Relaxed structures from a DFT study of a vacancy of Ga in free-standing monolayer GaSe

They can include metastable forms and reference structures, such as a clean host or a free molecule. Learned potentials proposed many of the starting structures, and made any amorphous part.

A slab (Ga71Se72, net moment 1 μB), relaxed in HSE06:
143
Lattice="22.6561 0 0 -11.328 19.6207 0 0 0 21" pbc="T T F"
Se -7.474 15.17 7.904
Se -9.347 18.474 7.926
Se -5.551 18.51 7.912
Se 3.768 2.271 8.03
Se -3.719 15.228 8.05
Se 11.246 15.217 8.021
Se 7.571 2.199 8.099
Se 11.359 2.183 8.148
Se 5.662 5.474 8.146
Se 9.446 5.456 8.144
Se 11.325 8.709 8.142
Se 15.117 8.69 8.146
Se -5.635 11.937 8.097
Se -1.859 11.959 8.133
Se 9.418 11.976 8.141
Se 13.21 11.961 8.094
Se 0.041 15.252 8.134
Se -1.829 18.533 8.099
Se 15.148 2.174 8.219
Se 1.87 5.432 8.199
Se 13.234 5.439 8.171
Se 17.021 5.415 8.219
Se -3.75 8.669 8.178
Se 0.006 8.685 8.196
Se 3.772 8.716 8.172
Se 7.547 8.721 8.153
Se 1.903 11.982 8.166
Se 5.665 11.994 8.17
Se 3.809 15.273 8.194
Se 7.559 15.283 8.194
Se 1.946 18.535 8.179
Se 18.936 2.151 8.293
Se -1.852 5.361 8.267
Se 5.76 18.546 8.266
Se 0.055 2.015 8.523
Se 9.612 18.565 8.52
Ga 3.898 0.013 8.997
Ga 13.268 16.23 8.991
Ga -5.645 16.338 9.106
Ga 5.663 3.271 9.247
Ga -7.532 13.063 9.193
Ga -3.76 13.064 9.242
Ga 11.327 13.075 9.241
Ga -1.865 16.345 9.243
Ga -3.753 19.612 9.198
Ga 11.359 0.002 9.296
Ga 9.454 3.271 9.281
Ga 13.234 3.265 9.332
Ga 3.769 6.536 9.324
Ga 7.554 6.542 9.303
Ga 11.334 6.535 9.306
Ga 15.118 6.526 9.331
Ga -5.649 9.782 9.294
Ga -1.879 9.796 9.323
Ga 1.89 9.805 9.33
Ga 5.664 9.809 9.317
Ga 9.438 9.803 9.301
Ga 13.222 9.795 9.278
Ga 0.01 13.075 9.298
Ga 3.782 13.082 9.329
Ga 7.553 13.085 9.32
Ga 1.906 16.351 9.322
Ga 1.962 3.286 9.409
Ga 17.024 3.253 9.405
Ga -3.75 6.505 9.371
Ga 0.008 6.521 9.388
Ga 9.466 16.277 9.396
Ga 5.686 16.353 9.383
Ga 3.82 19.618 9.37
Ga 18.919 0.023 9.526
Ga 20.768 3.23 9.535
Ga -10.949 19.404 9.507
Ga 3.724 0.062 11.426
Ga 13.14 16.358 11.418
Ga -5.707 16.374 11.566
Ga 5.623 3.249 11.709
Ga 9.424 3.265 11.736
Ga 13.213 9.823 11.733
Ga 16.973 9.839 11.749
Ga -7.585 13.146 11.654
Ga -3.796 13.101 11.696
Ga 11.326 13.12 11.702
Ga -1.916 16.358 11.697
Ga -3.85 19.617 11.658
Ga 11.293 0.002 11.751
Ga 15.085 -0.001 11.826
Ga 13.204 3.27 11.788
Ga -0.006 6.545 11.847
Ga 3.758 6.535 11.782
Ga 7.543 6.534 11.758
Ga 11.322 6.542 11.762
Ga 15.098 6.55 11.787
Ga -3.782 6.56 11.827
Ga -1.9 9.828 11.779
Ga 1.882 9.818 11.786
Ga 5.662 9.811 11.773
Ga 9.44 9.816 11.756
Ga -0.015 13.09 11.755
Ga 3.768 13.083 11.784
Ga 7.55 13.095 11.778
Ga 1.868 16.353 11.778
Ga 5.658 16.353 11.841
Ga 9.427 16.394 11.847
Se -9.975 18.826 11.771
Ga 1.826 3.256 11.859
Ga 16.996 3.269 11.864
Ga 18.871 0.006 11.974
Ga -1.887 3.28 11.983
Se -7.638 15.392 12.719
Se -5.823 18.536 12.72
Se 3.761 2.078 12.842
Se 7.517 2.155 12.843
Se 13.221 12.031 12.838
Se -5.709 12.06 12.843
Se -3.85 15.304 12.798
Se 11.411 15.316 12.836
Se -1.97 18.535 12.846
Se 11.296 2.176 12.912
Se 5.653 5.418 12.895
Se 9.429 5.44 12.904
Se 13.201 5.459 12.93
Se 3.776 8.723 12.931
Se 7.554 8.718 12.915
Se 11.332 8.733 12.903
Se 15.091 8.75 12.91
Se -3.804 8.77 12.934
Se -1.924 12.027 12.896
Se 1.869 12.004 12.927
Se 5.663 11.991 12.93
Se 9.463 12.013 12.891
Se -0.048 15.275 12.896
Se 3.746 15.255 12.949
Se 1.835 18.53 12.934
Se -0.02 2.183 13.015
Se 15.071 2.184 12.972
Se -1.908 5.52 13.032
Se 1.896 5.464 12.989
Se 16.973 5.478 12.971
Se -0.01 8.753 12.951
Se 7.547 15.247 12.983
Se 5.602 18.514 13.027
Se 9.426 18.537 13.011
Se 18.839 2.205 13.096

A slab (Ga71Se72, net moment 1 μB), relaxed in HSE06:
143
Lattice="22.6561 0 0 -11.328 19.6207 0 0 0 21" pbc="T T F"
Se 5.55 18.524 7.948
Se 18.901 2.247 8.008
Se 9.404 18.56 7.994
Se 11.309 2.184 8.124
Se 15.093 2.196 8.088
Se -1.852 5.422 8.139
Se 9.431 5.446 8.142
Se 13.217 5.458 8.121
Se 17.004 5.467 8.129
Se 7.544 8.702 8.133
Se 11.335 8.717 8.128
Se 15.11 8.725 8.131
Se 5.63 11.942 8.089
Se -1.903 11.983 8.144
Se 1.861 11.965 8.128
Se 9.445 11.965 8.087
Se 13.236 11.994 8.13
Se 3.711 15.227 8.052
Se 7.474 15.179 8.052
Se -7.555 15.303 8.133
Se -0.04 15.251 8.123
Se 11.389 15.251 8.127
Se 1.829 18.529 8.092
Se 3.753 2.17 8.18
Se 7.526 2.175 8.184
Se 1.864 5.403 8.171
Se 5.646 5.432 8.185
Se -3.769 8.711 8.152
Se -0.006 8.691 8.175
Se 3.756 8.681 8.16
Se -5.673 12.003 8.159
Se -3.806 15.272 8.175
Se -5.72 18.534 8.171
Se -1.934 18.535 8.154
Se -0.001 1.868 8.779
Se -9.71 18.69 8.781
Ga 9.391 16.411 8.906
Ga 7.505 19.608 8.995
Ga 5.593 16.373 9.135
Ga 17.017 3.256 9.227
Ga 7.529 13.016 9.22
Ga 3.757 13.065 9.245
Ga 1.857 16.348 9.242
Ga 3.744 19.617 9.202
Ga 11.298 0.005 9.277
Ga 5.631 3.251 9.344
Ga 9.433 3.268 9.301
Ga 13.212 3.272 9.261
Ga 20.729 3.266 9.341
Ga -3.745 6.516 9.292
Ga 0 6.509 9.339
Ga 3.745 6.504 9.331
Ga 7.546 6.53 9.304
Ga 11.329 6.535 9.283
Ga 15.111 6.541 9.279
Ga -5.662 9.809 9.294
Ga -1.891 9.805 9.307
Ga 1.879 9.795 9.305
Ga 5.65 9.784 9.283
Ga 9.439 9.795 9.27
Ga 13.224 9.811 9.282
Ga -7.556 13.123 9.299
Ga -3.78 13.082 9.308
Ga -0.016 13.075 9.286
Ga 11.324 13.057 9.252
Ga -5.687 16.369 9.339
Ga -1.904 16.355 9.302
Ga -3.82 19.613 9.327
Ga 3.797 0.038 9.413
Ga 1.92 3.273 9.413
Ga -9.408 16.349 9.367
Ga 0.31 0.189 10.863
Ga 18.849 0.074 11.448
Ga 9.499 16.375 11.517
Ga 5.637 16.392 11.588
Ga 11.345 0.006 11.732
Ga 15.13 0.003 11.66
Ga 13.227 3.268 11.716
Ga 17.025 3.252 11.69
Ga 11.337 6.538 11.74
Ga 15.115 6.536 11.733
Ga -5.66 9.808 11.749
Ga 5.673 9.821 11.74
Ga 9.445 9.809 11.727
Ga 13.225 9.813 11.739
Ga 0.004 13.085 11.743
Ga 3.784 13.09 11.702
Ga 7.564 13.057 11.669
Ga 11.333 13.067 11.706
Ga 1.895 16.357 11.699
Ga -1.899 3.294 11.774
Ga 5.664 3.27 11.807
Ga 9.456 3.272 11.755
Ga -3.744 6.523 11.755
Ga 0.009 6.526 11.803
Ga 3.77 6.544 11.793
Ga 7.561 6.546 11.759
Ga -1.885 9.813 11.762
Ga 1.894 9.817 11.759
Ga -7.546 13.118 11.764
Ga -3.767 13.082 11.763
Ga -9.368 16.358 11.791
Ga -5.663 16.367 11.806
Ga -1.875 16.357 11.757
Ga -3.77 19.614 11.79
Ga 3.887 0.056 11.851
Ga 1.982 3.335 11.851
Se 9.699 18.71 12.126
Se 0.047 2.056 12.649
Se 7.598 15.337 12.652
Se 5.75 18.545 12.749
Se -9.515 18.651 12.658
Se 18.877 2.108 12.848
Se 15.127 2.167 12.835
Se 3.816 15.286 12.823
Se 11.282 15.293 12.781
Se 1.932 18.534 12.848
Se 7.582 2.185 12.924
Se 11.354 2.181 12.892
Se 13.229 5.444 12.884
Se 17.004 5.425 12.867
Se 5.682 5.472 12.928
Se 9.455 5.457 12.906
Se -3.775 8.713 12.902
Se 0.005 8.732 12.918
Se 3.793 8.747 12.912
Se 7.563 8.738 12.896
Se 11.333 8.728 12.886
Se 15.106 8.716 12.896
Se -5.666 11.992 12.901
Se -1.877 11.996 12.913
Se 1.908 12.013 12.887
Se 5.681 12.026 12.867
Se 9.438 12.004 12.864
Se 13.211 12.006 12.887
Se -3.757 15.26 12.917
Se 0.028 15.268 12.888
Se -1.853 18.534 12.909
Se -1.881 5.449 12.971
Se 1.899 5.498 13.014
Se -7.531 15.263 12.996
Se -5.612 18.519 13.012
Se 3.829 2.213 13.052

A slab (Ga71Se72, net moment 1 μB), relaxed in HSE06:
143
Lattice="22.6561 0 0 -11.328 19.6207 0 0 0 21" pbc="T T F"
Se -7.472 15.17 7.903
Se -9.354 18.471 7.931
Se -5.564 18.517 7.945
Se 11.247 15.209 8.013
Se 7.566 2.199 8.115
Se 3.759 2.268 8.061
Se 11.325 8.704 8.145
Se 15.119 8.689 8.149
Se -5.634 11.94 8.101
Se -1.86 11.966 8.14
Se 9.415 11.968 8.138
Se 13.213 11.957 8.093
Se -3.722 15.235 8.06
Se 0.039 15.259 8.143
Se -1.835 18.537 8.115
Se 11.356 2.184 8.161
Se 15.148 2.176 8.225
Se 1.869 5.434 8.21
Se 13.234 5.437 8.178
Se 17.023 5.418 8.224
Se 5.657 5.47 8.158
Se 9.444 5.453 8.154
Se -3.749 8.674 8.183
Se 0.007 8.69 8.205
Se 3.77 8.718 8.178
Se 7.544 8.715 8.157
Se 1.902 11.987 8.172
Se 5.663 11.994 8.173
Se 3.807 15.277 8.196
Se 7.555 15.278 8.187
Se 1.945 18.54 8.192
Se 18.94 2.161 8.296
Se -1.85 5.37 8.268
Se 5.76 18.548 8.268
Se 0.053 2.024 8.53
Se 9.606 18.561 8.504
Ga 3.875 0.01 9.02
Ga 13.268 16.223 8.989
Ga -5.65 16.335 9.121
Ga -7.533 13.063 9.195
Ga -3.76 13.067 9.249
Ga 11.326 13.066 9.236
Ga -3.755 19.618 9.22
Ga 11.357 0.004 9.309
Ga 5.66 3.271 9.267
Ga 9.45 3.27 9.295
Ga 13.234 3.265 9.341
Ga 3.765 6.538 9.336
Ga 7.55 6.538 9.312
Ga 11.334 6.531 9.312
Ga 15.12 6.526 9.336
Ga -5.649 9.783 9.298
Ga -1.879 9.801 9.33
Ga 1.889 9.809 9.337
Ga 5.662 9.808 9.321
Ga 9.436 9.796 9.302
Ga 13.223 9.791 9.279
Ga 0.009 13.08 9.306
Ga 3.781 13.085 9.332
Ga 7.554 13.081 9.317
Ga -1.868 16.349 9.256
Ga 1.905 16.354 9.33
Ga 15.151 0.001 9.377
Ga 1.954 3.297 9.443
Ga 17.026 3.256 9.41
Ga -3.745 6.51 9.377
Ga 0.008 6.525 9.401
Ga 9.466 16.273 9.372
Ga 5.686 16.354 9.379
Ga 18.926 0.029 9.51
Ga -10.962 19.412 9.499
Ga 20.768 3.246 9.553
Ga 13.134 16.351 11.413
Ga 3.698 0.071 11.458
Ga -5.713 16.375 11.58
Ga 7.474 0.001 11.679
Ga 5.616 3.25 11.729
Ga 13.215 9.817 11.734
Ga -7.587 13.148 11.656
Ga -3.797 13.106 11.703
Ga 11.328 13.101 11.697
Ga -1.917 16.362 11.71
Ga 11.295 0.005 11.765
Ga 15.096 0.004 11.834
Ga 9.422 3.265 11.75
Ga 13.206 3.27 11.797
Ga 3.751 6.542 11.794
Ga 7.539 6.53 11.767
Ga 11.323 6.539 11.769
Ga 15.102 6.548 11.792
Ga -3.774 6.567 11.833
Ga -5.683 9.843 11.752
Ga -1.9 9.835 11.785
Ga 1.883 9.825 11.793
Ga 5.662 9.812 11.777
Ga 9.439 9.808 11.757
Ga -0.015 13.096 11.762
Ga 3.77 13.088 11.788
Ga 7.552 13.086 11.775
Ga 9.432 16.35 11.824
Ga 1.871 16.357 11.786
Ga 5.662 16.353 11.836
Se -10.029 18.801 11.769
Ga 1.797 3.265 11.892
Ga 17.003 3.272 11.87
Ga -0.006 6.552 11.862
Ga 18.881 0.027 11.957
Ga -1.856 3.289 12.001
Se -7.647 15.392 12.725
Se -5.834 18.538 12.733
Se 13.222 12.025 12.838
Se -5.713 12.064 12.846
Se -3.854 15.307 12.809
Se 11.409 15.295 12.83
Se 3.749 2.085 12.861
Se 7.514 2.158 12.863
Se 11.298 2.179 12.924
Se 5.65 5.421 12.907
Se 9.429 5.441 12.914
Se 13.204 5.459 12.937
Se 3.779 8.734 12.939
Se 7.553 8.717 12.92
Se 11.332 8.731 12.905
Se 15.093 8.748 12.914
Se -3.806 8.78 12.938
Se -1.924 12.035 12.903
Se 1.872 12.013 12.933
Se 5.667 11.996 12.931
Se 9.464 12.006 12.891
Se -0.045 15.281 12.905
Se -1.969 18.537 12.862
Se 1.846 18.533 12.942
Se -0.021 2.185 13.029
Se 15.078 2.186 12.98
Se -1.912 5.535 13.045
Se 1.899 5.484 13.005
Se 16.978 5.48 12.975
Se -0.01 8.766 12.958
Se 7.55 15.245 12.982
Se 3.755 15.262 12.954
Se 5.629 18.515 13.024
Se 9.432 18.501 13.004
Se 18.85 2.206 13.097

A slab (Ga71Se72, charge -1), relaxed in r2SCAN+rVV10:
143
Lattice="22.5035 0 0 -11.2517 19.4886 0 0 0 21" pbc="T T F"
Se -7.442 15.084 7.915
Se -5.532 18.391 7.913
Se 3.735 2.256 8.035
Se -3.709 15.133 8.046
Se 11.165 15.125 8.03
Se -9.312 18.369 7.996
Se 7.519 2.183 8.086
Se 11.289 2.167 8.131
Se 5.625 5.437 8.127
Se 9.388 5.417 8.122
Se 11.254 8.649 8.122
Se 15.019 8.629 8.131
Se 3.744 8.661 8.143
Se 7.5 8.662 8.125
Se -5.604 11.862 8.088
Se -1.854 11.883 8.117
Se 1.883 11.905 8.146
Se 5.622 11.915 8.142
Se 9.355 11.899 8.126
Se 13.121 11.884 8.086
Se 0.033 15.153 8.117
Se -1.823 18.41 8.088
Se 15.059 2.152 8.212
Se 1.856 5.399 8.183
Se 13.155 5.398 8.154
Se 16.917 5.371 8.213
Se -3.725 8.61 8.165
Se 0.002 8.625 8.187
Se 3.782 15.173 8.186
Se 7.504 15.182 8.18
Se 1.932 18.409 8.165
Se 18.824 2.125 8.292
Se -1.834 5.323 8.257
Se 5.724 18.415 8.254
Se 0.063 2.006 8.566
Se 9.545 18.43 8.565
Ga 3.865 0.024 9.04
Ga 13.16 16.129 9.04
Ga -5.624 16.239 9.116
Ga 5.62 3.249 9.244
Ga -7.487 12.986 9.196
Ga -3.741 12.98 9.237
Ga 11.249 12.998 9.243
Ga -1.86 16.238 9.237
Ga -3.739 19.479 9.196
Ga 11.284 0 9.286
Ga 9.393 3.246 9.267
Ga 13.158 3.235 9.323
Ga 3.74 6.495 9.31
Ga 7.505 6.499 9.283
Ga 11.266 6.488 9.289
Ga 15.029 6.476 9.323
Ga -5.61 9.717 9.287
Ga -1.869 9.732 9.315
Ga 1.876 9.74 9.316
Ga 5.625 9.745 9.291
Ga 9.376 9.74 9.283
Ga 13.137 9.731 9.267
Ga 0.003 12.99 9.286
Ga 3.754 12.994 9.315
Ga 7.496 13.003 9.309
Ga 1.889 16.241 9.314
Ga 16.934 3.216 9.408
Ga -3.711 6.457 9.371
Ga 0.009 6.47 9.394
Ga 9.388 16.147 9.449
Ga 5.652 16.246 9.392
Ga 3.805 19.473 9.369
Ga 1.96 3.285 9.452
Ga 18.782 0.019 9.569
Ga 20.626 3.212 9.571
Ga -10.909 19.29 9.613
Ga 3.684 0.065 11.444
Ga 13.036 16.267 11.444
Ga 7.419 -0.002 11.632
Ga -7.541 13.064 11.632
Ga -5.679 16.272 11.552
Ga 11.218 0 11.715
Ga 5.582 3.231 11.68
Ga 9.37 3.241 11.697
Ga 3.73 6.508 11.743
Ga 7.496 6.492 11.713
Ga 11.255 6.494 11.721
Ga 5.621 9.747 11.721
Ga -5.643 9.774 11.716
Ga -1.889 9.764 11.746
Ga 1.868 9.754 11.747
Ga 9.378 9.752 11.713
Ga 13.13 9.754 11.697
Ga -3.775 13.015 11.666
Ga -0.02 13.004 11.718
Ga 3.739 12.994 11.746
Ga 7.479 13.004 11.742
Ga 11.245 13.041 11.679
Ga 1.851 16.242 11.745
Ga -1.907 16.25 11.666
Ga 13.134 3.239 11.753
Ga 16.924 3.221 11.843
Ga -3.734 6.509 11.804
Ga 0 6.495 11.831
Ga 15.013 6.495 11.753
Ga 5.626 16.241 11.83
Ga 3.747 19.467 11.802
Ga 1.805 3.269 11.878
Ga 9.324 16.29 11.876
Se -9.882 18.699 11.854
Ga -1.814 3.23 11.992
Ga 7.546 19.444 11.99
Se -7.583 15.282 12.719
Se -5.773 18.414 12.722
Se 3.755 2.09 12.837
Se 7.477 2.148 12.813
Se 13.13 11.94 12.813
Se -5.673 11.978 12.818
Se -3.826 15.201 12.774
Se 11.319 15.192 12.838
Se -1.958 18.413 12.817
Se 11.229 2.162 12.88
Se 14.983 2.161 12.941
Se 5.623 5.395 12.856
Se 9.372 5.404 12.866
Se 13.12 5.417 12.897
Se 16.87 5.432 12.941
Se -3.78 8.717 12.906
Se -0.011 8.706 12.92
Se 3.758 8.681 12.893
Se 7.504 8.66 12.872
Se 11.257 8.67 12.866
Se 14.993 8.684 12.88
Se 1.849 11.925 12.892
Se 5.613 11.894 12.893
Se 9.391 11.923 12.855
Se -1.915 11.95 12.868
Se 3.706 15.145 12.919
Se -0.055 15.171 12.868
Se 1.812 18.403 12.905
Se 0.036 2.176 12.994
Se -1.891 5.49 13.02
Se 1.911 5.479 12.982
Se 7.462 15.094 12.98
Se 5.551 18.38 13.02
Se 9.382 18.368 12.992
Se 18.738 2.173 13.087

A slab (Ga71Se72, charge -1), relaxed in r2SCAN+rVV10:
143
Lattice="22.5035 0 0 -11.2517 19.4886 0 0 0 21" pbc="T T F"
Se 18.777 2.216 8.021
Se 7.446 15.088 7.961
Se 11.309 15.152 8.021
Se 5.539 18.392 7.962
Se 9.356 18.393 7.97
Se 11.234 2.166 8.13
Se 14.997 2.171 8.1
Se -1.843 5.383 8.146
Se 9.365 5.406 8.145
Se 13.128 5.417 8.127
Se 16.889 5.42 8.139
Se 7.493 8.645 8.129
Se 11.256 8.659 8.127
Se 15.005 8.663 8.132
Se -1.892 11.9 8.144
Se 1.848 11.883 8.123
Se 5.598 11.865 8.095
Se 9.38 11.902 8.1
Se 13.139 11.915 8.14
Se -0.037 15.147 8.123
Se 3.703 15.13 8.066
Se -7.51 15.201 8.148
Se 1.823 18.403 8.096
Se 3.714 2.143 8.187
Se 7.471 2.156 8.191
Se 1.845 5.362 8.171
Se 5.604 5.391 8.19
Se -3.747 8.649 8.155
Se -0.008 8.629 8.177
Se 3.729 8.62 8.158
Se -5.635 11.918 8.157
Se -3.782 15.166 8.179
Se -5.685 18.404 8.173
Se -1.922 18.407 8.16
Se -0.02 1.853 8.78
Se -9.657 18.544 8.783
Ga 9.344 16.277 9.024
Ga 7.517 19.441 9.024
Ga 5.628 16.241 9.137
Ga 16.917 3.216 9.244
Ga 3.737 12.98 9.247
Ga 7.479 13.002 9.213
Ga 11.244 13.041 9.245
Ga 1.858 16.234 9.247
Ga 3.748 19.463 9.214
Ga 9.368 3.242 9.309
Ga 13.131 3.241 9.271
Ga -3.72 6.466 9.303
Ga -0.003 6.46 9.348
Ga 3.711 6.459 9.336
Ga 7.492 6.491 9.309
Ga 11.252 6.495 9.288
Ga 15.011 6.495 9.287
Ga -1.88 9.737 9.313
Ga 1.867 9.731 9.308
Ga 5.613 9.726 9.285
Ga 9.373 9.75 9.271
Ga 16.875 9.742 9.3
Ga 13.131 9.751 9.288
Ga -7.511 13.033 9.305
Ga -3.759 12.99 9.314
Ga -0.012 12.985 9.289
Ga -1.89 16.238 9.309
Ga -3.802 19.472 9.338
Ga -0.022 19.486 9.286
Ga 3.749 0.013 9.423
Ga 1.886 3.24 9.421
Ga 5.578 3.22 9.352
Ga 20.577 3.237 9.361
Ga 13.092 16.2 9.363
Ga -5.659 16.255 9.35
Ga 0.24 0.138 10.888
Ga 18.75 0.046 11.444
Ga 9.415 16.213 11.444
Ga 7.512 13.039 11.647
Ga 5.657 16.258 11.575
Ga 3.797 19.474 11.648
Ga 11.275 -0.001 11.716
Ga 9.39 3.247 11.738
Ga 13.144 3.24 11.701
Ga 16.922 3.217 11.682
Ga -3.719 6.476 11.741
Ga 7.507 6.507 11.738
Ga 11.259 6.5 11.721
Ga 15.014 6.492 11.717
Ga -5.627 9.743 11.73
Ga -1.874 9.746 11.742
Ga 1.881 9.753 11.737
Ga 5.637 9.764 11.715
Ga 9.378 9.762 11.701
Ga 13.129 9.755 11.718
Ga -7.502 13.028 11.743
Ga -3.748 12.991 11.744
Ga 0.005 12.995 11.722
Ga 3.76 13.003 11.678
Ga 11.248 13.045 11.683
Ga -1.864 16.24 11.739
Ga 1.89 16.242 11.678
Ga 3.845 0.037 11.835
Ga 5.613 3.24 11.79
Ga 1.955 3.31 11.833
Ga 20.606 3.266 11.77
Ga 0.005 6.477 11.788
Ga 3.738 6.501 11.773
Ga 13.132 16.211 11.772
Ga -5.639 16.253 11.79
Ga -3.752 19.474 11.775
Se 9.62 18.546 12.206
Se 0.043 2.054 12.655
Se 7.545 15.234 12.749
Se 5.715 18.404 12.75
Se -9.451 18.497 12.656
Se 15.024 2.145 12.826
Se 5.648 11.949 12.837
Se 9.37 11.938 12.826
Se 3.795 15.183 12.796
Se 1.921 18.404 12.838
Se 18.748 2.088 12.857
Se 7.527 2.167 12.911
Se 11.276 2.163 12.88
Se 5.64 5.434 12.91
Se 9.389 5.42 12.89
Se 13.137 5.406 12.87
Se 16.887 5.387 12.858
Se -3.753 8.657 12.889
Se 0.004 8.675 12.902
Se 3.768 8.691 12.895
Se 7.512 8.683 12.879
Se 11.25 8.673 12.87
Se 14.999 8.659 12.883
Se -5.631 11.908 12.89
Se -1.866 11.914 12.898
Se 1.893 11.93 12.872
Se 13.11 11.929 12.859
Se -3.736 15.153 12.904
Se 0.028 15.162 12.873
Se 11.182 15.192 12.858
Se -1.84 18.405 12.896
Se 3.793 2.19 13.039
Se -1.871 5.418 12.968
Se 1.886 5.464 13.005
Se -7.495 15.158 12.97
Se -5.576 18.389 13.007

A slab (Ga71Se72, charge -1), relaxed in r2SCAN+rVV10:
143
Lattice="22.5035 0 0 -11.2517 19.4886 0 0 0 21" pbc="T T F"
Se 3.745 2.164 8.072
Se 7.493 2.16 8.142
Se 11.251 2.165 8.125
Se 15.009 2.16 8.141
Se 18.758 2.164 8.071
Se -1.862 5.406 8.091
Se 1.86 5.406 8.091
Se 5.617 5.409 8.141
Se 9.373 5.412 8.13
Se 13.129 5.412 8.129
Se 16.885 5.409 8.141
Se -3.75 8.656 8.134
Se -0.001 8.653 8.139
Se 3.748 8.656 8.133
Se 7.5 8.661 8.126
Se 11.251 8.665 8.13
Se 15.002 8.661 8.126
Se -5.629 11.911 8.134
Se -1.875 11.909 8.126
Se 1.874 11.909 8.125
Se 5.628 11.911 8.133
Se 9.375 11.917 8.142
Se 13.127 11.918 8.143
Se -7.497 15.168 8.087
Se -3.756 15.16 8.14
Se -0.001 15.157 8.126
Se 3.755 15.16 8.138
Se 7.496 15.169 8.087
Se 11.251 15.16 8.069
Se -5.635 18.396 8.088
Se -1.88 18.407 8.134
Se 1.878 18.407 8.133
Se 5.634 18.396 8.086
Se -9.554 18.505 8.548
Se 9.553 18.507 8.549
Se -0.001 1.953 8.569
Ga 3.774 0.02 9.289
Ga 11.251 0 9.286
Ga 18.727 0.02 9.289
Ga 5.584 3.224 9.282
Ga 9.371 3.242 9.287
Ga 13.131 3.242 9.286
Ga 16.918 3.224 9.281
Ga 1.908 3.259 9.301
Ga 20.594 3.259 9.302
Ga -3.721 6.477 9.283
Ga -0.001 6.468 9.283
Ga 3.719 6.477 9.283
Ga 7.493 6.495 9.287
Ga 11.251 6.496 9.286
Ga 15.009 6.495 9.287
Ga -5.627 9.743 9.287
Ga -1.876 9.743 9.287
Ga 1.874 9.743 9.287
Ga 5.625 9.743 9.286
Ga 9.373 9.75 9.288
Ga 13.129 9.75 9.288
Ga -7.502 13.026 9.283
Ga -3.751 12.992 9.287
Ga -0.001 12.992 9.286
Ga 3.75 12.992 9.286
Ga 7.501 13.027 9.282
Ga 11.251 13.04 9.282
Ga -1.876 16.24 9.287
Ga 1.875 16.24 9.286
Ga 9.381 16.207 9.289
Ga 13.122 16.206 9.29
Ga -5.65 16.254 9.28
Ga 5.648 16.254 9.279
Ga -3.782 19.471 9.283
Ga 3.781 19.471 9.282
Ga 0 -0.001 10.499
Ga 3.777 0.024 11.702
Ga 11.251 0 11.717
Ga 18.725 0.024 11.702
Ga 5.584 3.224 11.721
Ga 9.372 3.242 11.716
Ga 13.13 3.242 11.715
Ga 16.918 3.224 11.72
Ga 1.904 3.261 11.714
Ga 20.598 3.26 11.714
Ga -3.721 6.478 11.72
Ga -0.001 6.47 11.723
Ga 3.72 6.478 11.72
Ga 7.493 6.495 11.716
Ga 11.251 6.496 11.718
Ga 15.008 6.495 11.716
Ga -5.627 9.745 11.717
Ga -1.876 9.744 11.717
Ga 1.875 9.744 11.716
Ga 5.626 9.745 11.717
Ga 9.373 9.751 11.717
Ga 13.129 9.751 11.718
Ga -7.503 13.028 11.721
Ga -3.752 12.993 11.717
Ga -0.001 12.993 11.718
Ga 3.75 12.993 11.716
Ga 7.502 13.028 11.719
Ga 11.251 13.04 11.721
Ga -1.876 16.241 11.717
Ga 1.875 16.241 11.716
Ga 9.382 16.207 11.702
Ga 13.12 16.206 11.702
Ga -5.65 16.254 11.72
Ga 5.649 16.254 11.719
Ga -3.782 19.472 11.72
Ga 3.781 19.472 11.719
Se -9.557 18.511 12.438
Se 9.556 18.512 12.437
Se -0.001 1.965 12.457
Se 3.747 2.162 12.931
Se 7.493 2.161 12.861
Se 11.251 2.165 12.877
Se 15.009 2.161 12.86
Se 18.755 2.162 12.931
Se -1.864 5.412 12.916
Se 1.862 5.412 12.916
Se 5.617 5.409 12.861
Se 9.373 5.412 12.874
Se 13.129 5.411 12.874
Se 16.885 5.409 12.861
Se -3.751 8.658 12.87
Se -0.001 8.656 12.864
Se 3.749 8.658 12.869
Se 7.5 8.662 12.878
Se 11.251 8.665 12.875
Se 15.002 8.661 12.878
Se -5.63 11.913 12.87
Se -1.875 11.911 12.878
Se 1.874 11.91 12.878
Se 5.629 11.913 12.869
Se 9.375 11.919 12.862
Se 13.126 11.919 12.862
Se -7.5 15.173 12.912
Se -3.758 15.162 12.864
Se 0 15.157 12.878
Se 3.757 15.162 12.863
Se 7.499 15.173 12.911
Se 11.251 15.165 12.929
Se -5.638 18.397 12.912
Se -1.88 18.407 12.87
Se 1.879 18.407 12.869
Se 5.637 18.397 12.911
